Relaxed structures: NaHF2

In NaHF2, one Na atom in 8 was replaced by Mg, Cd or Hg. All runs used one cell of 32 atoms, in which the atoms and the lattice relaxed.

NaHF2 (Pnnm), relaxed in PBEsol (Quantum ESPRESSO) (doubtful: two programs disagree under PBEsol):
{"group": "Pnnm", "cell": {"a": 4.733, "b": 5.573, "c": 3.442}, "sites": [["F", "4g", 0.1988, 0.617, 0], ["H", "2c", 0, 0.5, 0], ["Na", "2a", 0, 0, 0]]}

Mg substituting for Na in NaHF2 (Pnnm), 1 in 8, relaxed in r2SCAN (VASP):
{"group": "C2/m", "cell": {"a": 9.32, "b": 13.653, "c": 7.189, "beta": 130.04}, "sites": [["F", "4i", 0.0734, 0, 0.3347], ["F", "4i", 0.101, 0.5, 0.3888], ["F", "8j", 0.0901, 0.2501, 0.3812], ["F", "8j", 0.1907, 0.106, 0.1113], ["F", "8j", 0.2089, 0.3751, 0.1096], ["H", "4f", 0.25, 0.25, 0.5], ["H", "4i", 0.25, 0.5, 0.5141], ["H", "8j", 0.2452, 0.1166, 0.9919], ["Mg", "2a", 0, 0, 0], ["Na", "2b", 0, 0.5, 0], ["Na", "4g", 0, 0.2461, 0], ["Na", "4h", 0, 0.1249, 0.5], ["Na", "4h", 0, 0.3744, 0.5]]}

Mg substituting for Na in NaHF2 (Pnnm), 1 in 8, relaxed in PBEsol (Quantum ESPRESSO):
{"group": "C2/m", "cell": {"a": 9.438, "b": 13.943, "c": 7.288, "beta": 129.72}, "sites": [["F", "4i", 0.0788, 0, 0.3353], ["F", "4i", 0.1019, 0.5, 0.3909], ["F", "8j", 0.0922, 0.2508, 0.3833], ["F", "8j", 0.1872, 0.105, 0.1035], ["F", "8j", 0.2108, 0.3761, 0.1108], ["H", "4f", 0.25, 0.25, 0.5], ["H", "4i", 0.2473, 0, 0.481], ["H", "8j", 0.2411, 0.115, 0.9907], ["Mg", "2a", 0, 0, 0], ["Na", "2b", 0, 0.5, 0], ["Na", "4g", 0, 0.2487, 0], ["Na", "4h", 0, 0.1261, 0.5], ["Na", "4h", 0, 0.375, 0.5]]}

Cd substituting for Na in NaHF2 (Pnnm), 1 in 8, spin-polarized, relaxed in r2SCAN (VASP):
{"group": "C2/m", "cell": {"a": 9.446, "b": 13.689, "c": 7.292, "beta": 130.23}, "sites": [["Cd", "2a", 0, 0, 0], ["F", "4i", 0.0796, 0.5, 0.3732], ["F", "4i", 0.1089, 0, 0.4202], ["F", "8j", 0.0923, 0.2494, 0.3806], ["F", "8j", 0.2087, 0.3766, 0.1216], ["F", "8j", 0.2229, 0.1417, 0.1247], ["H", "4f", 0.25, 0.25, 0.5], ["H", "4i", 0.2338, 0.5, 0.4757], ["H", "8j", 0.2425, 0.3675, 0.0007], ["Na", "2b", 0, 0.5, 0], ["Na", "4g", 0, 0.2538, 0], ["Na", "4h", 0, 0.1272, 0.5], ["Na", "4h", 0, 0.3722, 0.5]]}

Cd substituting for Na in NaHF2 (Pnnm), 1 in 8, spin-polarized, relaxed in PBEsol (Quantum ESPRESSO):
{"group": "C2/m", "cell": {"a": 9.54, "b": 14.006, "c": 7.393, "beta": 130.08}, "sites": [["Cd", "2a", 0, 0, 0], ["F", "4i", 0.0841, 0.5, 0.3773], ["F", "4i", 0.1057, 0, 0.4133], ["F", "8j", 0.0936, 0.2497, 0.3832], ["F", "8j", 0.2079, 0.376, 0.119], ["F", "8j", 0.2199, 0.1377, 0.1217], ["H", "4f", 0.25, 0.25, 0.5], ["H", "4i", 0.2376, 0.5, 0.4816], ["H", "8j", 0.2439, 0.3695, 0.0008], ["Na", "2b", 0, 0.5, 0], ["Na", "4g", 0, 0.2527, 0], ["Na", "4h", 0, 0.1269, 0.5], ["Na", "4h", 0, 0.373, 0.5]]}

Hg substituting for Na in NaHF2 (Pnnm), 1 in 8, spin-polarized, relaxed in r2SCAN (VASP):
{"group": "C2/m", "cell": {"a": 9.459, "b": 13.704, "c": 7.305, "beta": 130.16}, "sites": [["F", "4i", 0.0781, 0.5, 0.3731], ["F", "4i", 0.1128, 0, 0.4292], ["F", "8j", 0.0926, 0.249, 0.3802], ["F", "8j", 0.209, 0.3773, 0.1219], ["F", "8j", 0.2263, 0.1457, 0.1264], ["H", "4f", 0.25, 0.25, 0.5], ["H", "4i", 0.2315, 0.5, 0.4718], ["H", "8j", 0.2413, 0.366, 0.0001], ["Hg", "2a", 0, 0, 0], ["Na", "2b", 0, 0.5, 0], ["Na", "4g", 0, 0.2548, 0], ["Na", "4h", 0, 0.1273, 0.5], ["Na", "4h", 0, 0.3717, 0.5]]}

Hg substituting for Na in NaHF2 (Pnnm), 1 in 8, spin-polarized, relaxed in PBEsol (Quantum ESPRESSO):
{"group": "C2/m", "cell": {"a": 9.558, "b": 14.027, "c": 7.408, "beta": 130.07}, "sites": [["F", "4i", 0.0829, 0.5, 0.3773], ["F", "4i", 0.109, 0, 0.4219], ["F", "8j", 0.0939, 0.2494, 0.383], ["F", "8j", 0.2078, 0.3764, 0.1193], ["F", "8j", 0.2236, 0.1415, 0.1235], ["H", "4f", 0.25, 0.25, 0.5], ["H", "4i", 0.2356, 0.5, 0.478], ["H", "8j", 0.2424, 0.3679, 0.0002], ["Hg", "2a", 0, 0, 0], ["Na", "2b", 0, 0.5, 0], ["Na", "4g", 0, 0.2531, 0], ["Na", "4h", 0, 0.1273, 0.5], ["Na", "4h", 0, 0.3725, 0.5]]}
